Relaxed structures: Fm-3m SrF2(110) on C2/c Nb2O5(001)

4 cells of SrF2(110) on 3 of Nb2O5(001), with [1-1-2] along [1-10]; the film is strained by +3.3% and −4.2% in the plane and +0.8% along its normal. The learned potential PET-MAD placed the film on the substrate, for up to three pairs of terminations. DFT then relaxed up to 6 Å on each side of the interface, with the rest of the substrate held and the rest of the film rigid, and the same atoms of each slab alone.

The interface (72 F, 42 Nb, 105 O and 36 Sr atoms), relaxed in r2SCAN+rVV10:
255
Lattice="2.434 6.385 0 -12.1701 6.385 0 0 0 51.2" pbc="T T F"
O -0.197 0.32 6.754
O -7.499 6.705 6.754
O -2.631 6.705 6.754
O -2.589 1.423 7.702
O -9.891 7.808 7.702
O -5.023 7.808 7.702
O -4.031 4.542 7.908
O 0.837 4.542 7.908
O -6.465 10.927 7.908
Nb -8.433 6.458 8.15
Nb -3.565 6.458 8.15
Nb 1.303 6.458 8.15
Nb -3.646 2.748 8.498
Nb -10.948 9.133 8.498
Nb -6.08 9.132 8.498
O -0.355 1.913 9.055
O -7.657 8.298 9.055
O -2.789 8.298 9.055
O -6.996 5.799 9.46
O -2.128 5.799 9.46
O -9.43 12.184 9.46
O -2.739 3 9.999
O -10.041 9.385 9.999
O -5.173 9.385 9.999
O -9.417 6.787 10.408
O -4.549 6.787 10.408
O 0.319 6.787 10.408
O -5.369 3.965 10.991
O -0.501 3.965 10.991
Nb -10.921 5.736 11.02
Nb -6.052 5.736 11.02
Nb -1.184 5.736 11.02
O -7.803 10.35 10.991
Nb -1.184 2.138 11.086
Nb -8.486 8.523 11.086
Nb -3.618 8.523 11.086
O 0.351 1.166 11.715
O -6.951 7.551 11.715
O -2.083 7.551 11.715
O -7.583 5.054 12.224
O -2.715 5.054 12.224
O -10.017 11.439 12.224
O -2.158 2.166 12.583
O -9.46 8.551 12.583
O -4.592 8.551 12.583
O -10.088 6.043 13.094
O -5.22 6.043 13.094
O -0.352 6.043 13.094
O -4.382 3.24 13.746
O 0.486 3.24 13.746
Nb -8.561 5.024 13.742
Nb -3.693 5.024 13.742
Nb 1.175 5.024 13.742
Nb -10.995 7.841 13.75
Nb -6.127 7.841 13.75
Nb -1.259 7.841 13.75
O -6.816 9.625 13.746
O -0.352 0.438 14.398
O -7.654 6.823 14.398
O -2.786 6.823 14.398
O -7.026 4.315 14.908
O -2.158 4.315 14.908
O -9.46 10.7 14.908
O -2.71 1.446 15.261
O -10.012 7.831 15.261
O -5.144 7.831 15.261
O -9.384 5.323 15.771
O -4.516 5.323 15.771
O 0.352 5.323 15.771
Nb -1.175 0.736 16.427
O -0.486 2.52 16.423
Nb -6.043 4.304 16.419
Nb -1.175 4.304 16.419
Nb -8.477 7.121 16.427
Nb -3.609 7.121 16.427
O -7.788 8.905 16.423
O -2.92 8.905 16.423
Nb -8.477 10.689 16.419
O -6.95 6.103 17.075
O -2.082 6.103 17.075
O -9.384 12.488 17.075
O -2.71 3.595 17.585
O -10.012 9.98 17.585
O -5.144 9.98 17.585
O -9.46 7.111 17.938
O -4.592 7.111 17.938
O 0.276 7.111 17.938
O -5.22 4.603 18.448
O -0.352 4.603 18.448
O -7.654 10.988 18.448
O 0.486 1.8 19.1
Nb -3.693 3.584 19.096
Nb 1.175 3.584 19.096
Nb -10.995 6.401 19.104
Nb -6.127 6.401 19.104
Nb -1.259 6.401 19.104
O -6.816 8.185 19.1
O -1.948 8.185 19.1
Nb -6.127 9.969 19.096
O -7.654 5.382 19.753
O -2.786 5.383 19.753
O -10.088 11.768 19.753
O -9.419 9.242 20.216
O -4.578 9.262 20.245
O -2.178 2.846 20.254
O -10.005 6.371 20.616
O -5.142 6.38 20.614
O -0.272 6.383 20.612
O -4.518 3.89 21.125
O 0.343 3.86 21.115
O -6.933 10.257 21.129
Nb -8.475 9.282 21.736
O -0.46 1.065 21.782
Nb -1.219 2.842 21.777
Nb -8.479 5.692 21.823
Nb -3.59 5.698 21.802
Nb 1.278 5.666 21.765
O -2.921 7.478 21.793
Nb -3.598 9.28 21.752
O -7.776 7.459 21.855
O -2.08 4.684 22.359
O -9.393 10.989 22.415
O -6.986 4.637 22.468
O -10.009 8.419 22.831
O -5.16 8.436 22.871
O -2.633 2.107 23.024
O 0.368 5.681 23.313
O -9.451 5.638 23.359
O -4.576 5.651 23.353
O -0.309 3.166 23.743
O -5.225 3.13 23.77
O -7.648 9.523 23.821
Nb -10.96 8.661 24.305
Nb -6.073 8.678 24.366
Nb -3.671 2.376 24.518
Nb -1.149 5.063 24.536
Nb -5.997 4.979 24.613
O -1.776 6.854 24.636
Nb -8.499 11.366 24.651
O -11.454 6.865 24.771
O -2.633 3.918 24.941
O -6.48 6.871 24.923
O -9.916 9.976 25.189
O -5.016 10.005 25.191
O -5.065 4.647 26.018
O -0.183 4.899 25.973
O -7.513 11.37 26.039
F -3.568 2.084 26.481
F -11.052 7.558 27.917
Sr -1.324 6.503 28.039
F -8.736 9.089 28.027
Sr -6.335 3.604 28.057
Sr 1.099 3.582 28.08
F -6.371 6.025 28.06
Sr -8.739 6.681 28.096
F -3.5 7.635 28.073
F -1.394 4.139 28.198
F 0.998 5.948 28.215
F -6.112 10.667 28.206
F -4.881 4.182 29.9
Sr -0.1 0.366 30.007
Sr -4.976 6.716 29.959
F -0.259 7.565 29.985
Sr -7.461 9.883 30.023
F -0.083 2.781 30.136
F -2.568 5.945 30.101
F -9.908 5.976 30.084
F -7.451 7.459 30.09
F -4.98 9.126 30.098
F -9.839 10.676 30.089
Sr -2.472 3.543 30.2
Sr -6.209 3.522 32.112
Sr 1.142 3.547 32.141
F -6.163 5.948 32.062
F 1.081 6.022 32.075
Sr -8.63 6.718 32.124
Sr -1.34 6.751 32.125
F -11.047 7.486 32.132
F -3.752 7.472 32.109
F -8.638 9.162 32.14
F -6.186 10.665 32.109
F -3.782 2.805 32.156
F -1.29 4.311 32.166
Sr -0.106 0.347 34.171
F -0.111 2.789 34.171
Sr -2.54 3.54 34.171
F -4.967 4.292 34.171
F -9.847 5.981 34.171
F -2.545 5.981 34.171
Sr -4.974 6.732 34.171
F -7.401 7.485 34.171
F -0.099 7.485 34.171
F -4.979 9.174 34.171
Sr -7.408 9.925 34.171
F -9.835 10.677 34.171
F -3.762 2.789 36.228
Sr -6.191 3.54 36.228
Sr 1.111 3.54 36.228
F -1.316 4.292 36.228
F -6.196 5.981 36.228
F 1.106 5.981 36.228
Sr -8.625 6.732 36.228
Sr -1.323 6.732 36.228
F -11.052 7.485 36.228
F -3.75 7.485 36.228
F -8.63 9.174 36.228
F -6.184 10.677 36.228
Sr -0.106 0.347 38.285
F -0.111 2.789 38.285
Sr -2.54 3.54 38.285
F -4.967 4.292 38.285
F -9.847 5.981 38.285
F -2.545 5.981 38.285
Sr -4.974 6.732 38.285
F -7.401 7.485 38.285
F -0.099 7.485 38.285
F -4.979 9.174 38.285
Sr -7.408 9.925 38.285
F -9.835 10.677 38.285
Sr -6.192 3.541 40.32
Sr 1.11 3.541 40.32
Sr -8.626 6.733 40.32
Sr -1.324 6.733 40.32
F -3.756 2.793 40.353
F -1.315 4.289 40.354
F -6.191 5.986 40.353
F 1.111 5.986 40.353
F -11.051 7.482 40.354
F -3.749 7.482 40.354
F -8.624 9.178 40.353
F -6.183 10.674 40.354
F -0.11 2.781 42.37
F -4.967 4.293 42.368
F -9.846 5.974 42.37
F -2.544 5.974 42.37
F -7.401 7.486 42.368
F -0.099 7.486 42.368
F -4.978 9.166 42.37
F -9.835 10.678 42.368
Sr -0.105 0.344 42.462
Sr -2.539 3.537 42.462
Sr -4.973 6.729 42.462
Sr -7.407 9.922 42.462
Sr -6.189 3.536 44.301
Sr 1.113 3.536 44.301
Sr -8.623 6.728 44.301
Sr -1.321 6.728 44.301
F -3.852 2.755 44.435
F -1.218 4.321 44.442
F -6.287 5.947 44.435
F 1.016 5.947 44.435
F -10.954 7.513 44.442
F -3.652 7.513 44.442
F -8.72 9.14 44.435
F -6.086 10.706 44.442

The strained slab of Fm-3m SrF2(110) alone (72 F and 36 Sr atoms), relaxed in r2SCAN+rVV10:
108
Lattice="2.434 6.385 0 -12.1701 6.385 0 0 0 30.24" pbc="T T F"
F -3.851 2.758 6.911
F -1.217 4.324 6.907
F 1.017 5.95 6.909
F -6.286 5.951 6.912
F -10.954 7.515 6.906
F -3.65 7.517 6.907
F -8.719 9.142 6.909
F -6.085 10.709 6.906
Sr -6.186 3.54 7.048
Sr 1.115 3.539 7.049
Sr -8.621 6.732 7.048
Sr -1.318 6.733 7.049
Sr -0.105 0.349 8.881
Sr -2.537 3.542 8.883
Sr -4.971 6.735 8.881
Sr -7.406 9.927 8.878
F -0.107 2.785 8.978
F -4.963 4.301 8.977
F -9.844 5.977 8.975
F -2.541 5.979 8.977
F -7.397 7.492 8.975
F -0.095 7.492 8.977
F -4.976 9.171 8.976
F -9.832 10.685 8.976
F -3.759 2.796 10.997
Sr -6.19 3.543 11.028
Sr 1.115 3.542 11.029
F -1.315 4.292 10.996
F -6.192 5.989 10.997
F 1.109 5.988 10.997
Sr -8.623 6.735 11.028
Sr -1.321 6.736 11.029
F -11.051 7.483 10.996
F -3.749 7.484 10.996
F -8.627 9.181 10.997
F -6.182 10.676 10.996
Sr -0.104 0.351 13.063
F -0.109 2.792 13.063
Sr -2.538 3.544 13.063
F -4.965 4.296 13.063
F -9.845 5.985 13.063
F -2.543 5.985 13.063
Sr -4.972 6.736 13.063
F -7.399 7.489 13.063
F -0.097 7.489 13.063
F -4.977 9.177 13.063
Sr -7.406 9.929 13.063
F -9.833 10.681 13.063
F -3.76 2.792 15.12
Sr -6.189 3.544 15.12
Sr 1.113 3.544 15.12
F -1.314 4.296 15.12
F -6.194 5.985 15.12
F 1.107 5.985 15.12
Sr -8.623 6.736 15.12
Sr -1.321 6.736 15.12
F -11.05 7.488 15.12
F -3.748 7.489 15.12
F -8.628 9.177 15.12
F -6.182 10.681 15.12
Sr -0.104 0.351 17.177
F -0.109 2.792 17.177
Sr -2.538 3.544 17.177
F -4.965 4.296 17.177
F -9.845 5.985 17.177
F -2.543 5.985 17.177
Sr -4.972 6.736 17.177
F -7.399 7.489 17.177
F -0.097 7.489 17.177
F -4.977 9.177 17.177
Sr -7.406 9.929 17.177
F -9.833 10.681 17.177
F -3.755 2.797 19.245
Sr -6.19 3.544 19.212
Sr 1.112 3.544 19.212
F -1.313 4.293 19.246
F -6.189 5.989 19.245
F 1.113 5.989 19.245
Sr -8.624 6.737 19.212
Sr -1.322 6.737 19.212
F -11.049 7.485 19.246
F -3.747 7.485 19.246
F -8.623 9.182 19.245
F -6.181 10.678 19.246
F -0.108 2.785 21.263
F -4.965 4.297 21.261
F -9.844 5.977 21.263
F -2.542 5.977 21.263
F -7.399 7.49 21.261
F -0.097 7.49 21.261
F -4.976 9.17 21.263
F -9.834 10.682 21.261
Sr -0.103 0.348 21.355
Sr -2.537 3.541 21.355
Sr -4.971 6.733 21.355
Sr -7.405 9.926 21.355
Sr -6.187 3.539 23.194
Sr 1.115 3.539 23.194
Sr -8.621 6.732 23.194
Sr -1.319 6.732 23.194
F -3.851 2.758 23.327
F -1.216 4.324 23.334
F -6.285 5.951 23.327
F 1.017 5.951 23.327
F -10.952 7.517 23.334
F -3.65 7.517 23.334
F -8.719 9.143 23.327
F -6.084 10.709 23.334
